Relaxed structures: P63mc BeO(10-10) on P4/nmm PbBrF(001)

3 cells of BeO(10-10) on 2 of PbBrF(001), with [0001] along [100]; the film is strained by +3.5% and −4.4% in the plane and +0.0% along its normal. The learned potential PET-MAD placed the film on the substrate, for up to three pairs of terminations. DFT then relaxed up to 6 Å on each side of the interface, with the rest of the substrate held and the rest of the film rigid, and the same atoms of each slab alone.

The interface (42 Be, 12 Br, 12 F, 42 O and 12 Pb atoms), relaxed in r2SCAN+rVV10:
120
Lattice="4.1742 0 0 0 8.3485 0 0 0 50.4" pbc="T T F"
Br 2.091 0.005 6.518
Br 2.091 4.18 6.518
Pb 4.17 2.081 7.794
Pb 4.17 6.255 7.794
F 0.002 0.003 9.258
F 2.092 2.089 9.256
F 0.002 4.177 9.258
F 2.092 6.263 9.256
Pb 2.087 0.002 10.715
Pb 2.087 4.176 10.715
Br 0 2.087 11.927
Br 0 6.261 11.927
Br 2.087 0 14.187
Br 2.087 4.174 14.187
Pb 0 2.087 15.379
Pb 0 6.261 15.379
F 0 0 16.831
F 2.087 2.087 16.831
F 0 4.174 16.831
F 2.087 6.261 16.831
Pb 2.087 0 18.284
Pb 2.087 4.174 18.284
Br 0 2.087 19.476
Br 0 6.261 19.476
Br 2.087 0 21.736
Br 2.087 4.174 21.736
Pb 4.174 2.096 22.924
Pb 4.173 6.249 22.928
F 2.086 2.091 24.357
F 0 4.177 24.39
F 2.084 6.255 24.366
F 0.002 8.342 24.352
Pb 2.086 0.003 25.785
Pb 2.091 4.166 25.865
Br 0.006 2.061 26.89
Br 0.007 6.283 26.921
O 2.139 3.956 29.2
O 2.135 1.163 29.262
O 2.133 6.739 29.292
Be 3.631 1.181 29.437
Be 3.637 6.727 29.404
Be 3.617 3.95 29.494
Be 1.654 2.556 29.897
Be 1.655 5.351 29.909
Be 1.656 8.125 29.923
O 0.036 2.57 29.996
O 0.036 5.332 29.984
O 0.035 8.131 29.951
O 2.123 2.567 31.559
Be 3.724 2.559 31.597
O 2.123 5.335 31.564
Be 3.723 5.347 31.59
O 2.122 8.129 31.572
Be 3.721 8.125 31.573
O 0.036 1.168 32.309
Be 1.652 1.17 32.312
O 0.035 3.953 32.316
Be 1.651 3.952 32.315
O 0.036 6.737 32.306
Be 1.653 6.734 32.311
O 2.122 1.168 33.892
Be 3.729 1.171 33.879
O 2.122 3.951 33.892
Be 3.729 3.954 33.879
O 2.122 6.734 33.892
Be 3.729 6.737 33.879
O 0.035 2.56 34.64
O 0.035 5.343 34.64
O 0.035 8.126 34.64
Be 1.641 2.562 34.653
Be 1.641 5.345 34.653
Be 1.641 8.128 34.653
O 2.122 2.559 36.22
Be 3.729 2.562 36.207
O 2.122 5.342 36.22
Be 3.729 5.345 36.207
O 2.122 8.125 36.22
Be 3.729 8.128 36.207
O 0.035 1.169 36.969
Be 1.641 1.171 36.981
O 0.035 3.951 36.969
Be 1.641 3.954 36.981
O 0.035 6.734 36.969
Be 1.641 6.737 36.981
O 2.122 1.168 38.549
Be 3.729 1.171 38.535
O 2.122 3.951 38.549
Be 3.729 3.954 38.535
O 2.122 6.734 38.549
Be 3.729 6.737 38.535
O 0.035 2.56 39.297
Be 1.641 2.562 39.31
O 0.035 5.343 39.297
Be 1.641 5.345 39.31
O 0.035 8.126 39.297
Be 1.641 8.128 39.31
O 2.127 2.561 40.875
Be 3.741 2.561 40.872
O 2.127 5.344 40.875
Be 3.741 5.344 40.872
O 2.127 8.127 40.875
Be 3.741 8.127 40.872
O 0.04 1.169 41.612
Be 1.636 1.17 41.588
O 0.04 3.952 41.612
Be 1.636 3.953 41.588
O 0.04 6.735 41.612
Be 1.636 6.736 41.588
O 2.127 1.17 43.208
O 2.127 3.953 43.208
O 2.127 6.736 43.208
Be 3.747 1.171 43.278
Be 3.747 3.953 43.278
Be 3.747 6.736 43.278
Be 1.528 2.562 43.686
Be 1.528 5.345 43.686
Be 1.528 8.127 43.686
O 0.051 2.562 43.914
O 0.051 5.345 43.914
O 0.051 8.127 43.914

The strained slab of P63mc BeO(10-10) alone (42 Be and 42 O atoms), relaxed in r2SCAN+rVV10:
84
Lattice="4.1742 0 0 0 8.3485 0 0 0 28" pbc="T T F"
O 2.135 1.169 6.669
O 2.135 3.951 6.669
O 2.135 6.734 6.669
Be 3.61 1.169 6.889
Be 3.609 3.951 6.889
Be 3.61 6.734 6.889
Be 1.653 2.56 7.297
Be 1.653 5.343 7.297
Be 1.653 8.126 7.297
O 0.034 2.56 7.371
O 0.034 5.343 7.371
O 0.034 8.126 7.371
O 2.122 2.559 8.975
Be 3.72 2.56 8.995
O 2.122 5.343 8.975
Be 3.72 5.343 8.995
O 2.123 8.125 8.975
Be 3.72 8.126 8.995
O 0.035 1.169 9.715
Be 1.653 1.168 9.716
O 0.035 3.951 9.715
Be 1.653 3.951 9.716
O 0.035 6.734 9.715
Be 1.653 6.734 9.716
O 2.12 1.167 11.297
Be 3.728 1.17 11.284
O 2.12 3.95 11.297
Be 3.728 3.953 11.284
O 2.12 6.732 11.297
Be 3.728 6.735 11.284
O 0.034 2.559 12.045
O 0.034 5.341 12.045
O 0.034 8.124 12.045
Be 1.64 2.561 12.058
Be 1.64 5.344 12.058
Be 1.64 8.127 12.058
O 2.12 2.558 13.625
Be 3.728 2.561 13.612
O 2.12 5.341 13.625
Be 3.728 5.344 13.612
O 2.12 8.124 13.625
Be 3.728 8.127 13.612
O 0.034 1.167 14.373
Be 1.64 1.17 14.386
O 0.034 3.95 14.373
Be 1.64 3.953 14.386
O 0.034 6.733 14.373
Be 1.64 6.735 14.386
Be 3.728 1.17 15.94
Be 3.728 3.953 15.94
Be 3.728 6.735 15.94
O 2.12 1.167 15.954
O 2.12 3.95 15.954
O 2.12 6.732 15.954
O 0.034 2.559 16.702
Be 1.64 2.561 16.715
O 0.034 5.341 16.702
Be 1.64 5.344 16.715
O 0.034 8.124 16.702
Be 1.64 8.127 16.715
O 2.126 2.56 18.28
Be 3.74 2.56 18.277
O 2.126 5.343 18.28
Be 3.74 5.343 18.277
O 2.126 8.126 18.28
Be 3.74 8.125 18.277
O 0.039 1.168 19.017
Be 1.635 1.169 18.992
O 0.039 3.951 19.017
Be 1.635 3.952 18.992
O 0.039 6.734 19.017
Be 1.635 6.735 18.992
O 2.126 1.169 20.613
O 2.126 3.951 20.613
O 2.126 6.734 20.613
Be 3.745 1.169 20.683
Be 3.745 3.952 20.683
Be 3.745 6.735 20.683
Be 1.526 2.56 21.091
Be 1.526 5.343 21.091
Be 1.526 8.126 21.091
O 0.05 2.56 21.319
O 0.05 5.343 21.319
O 0.05 8.126 21.319
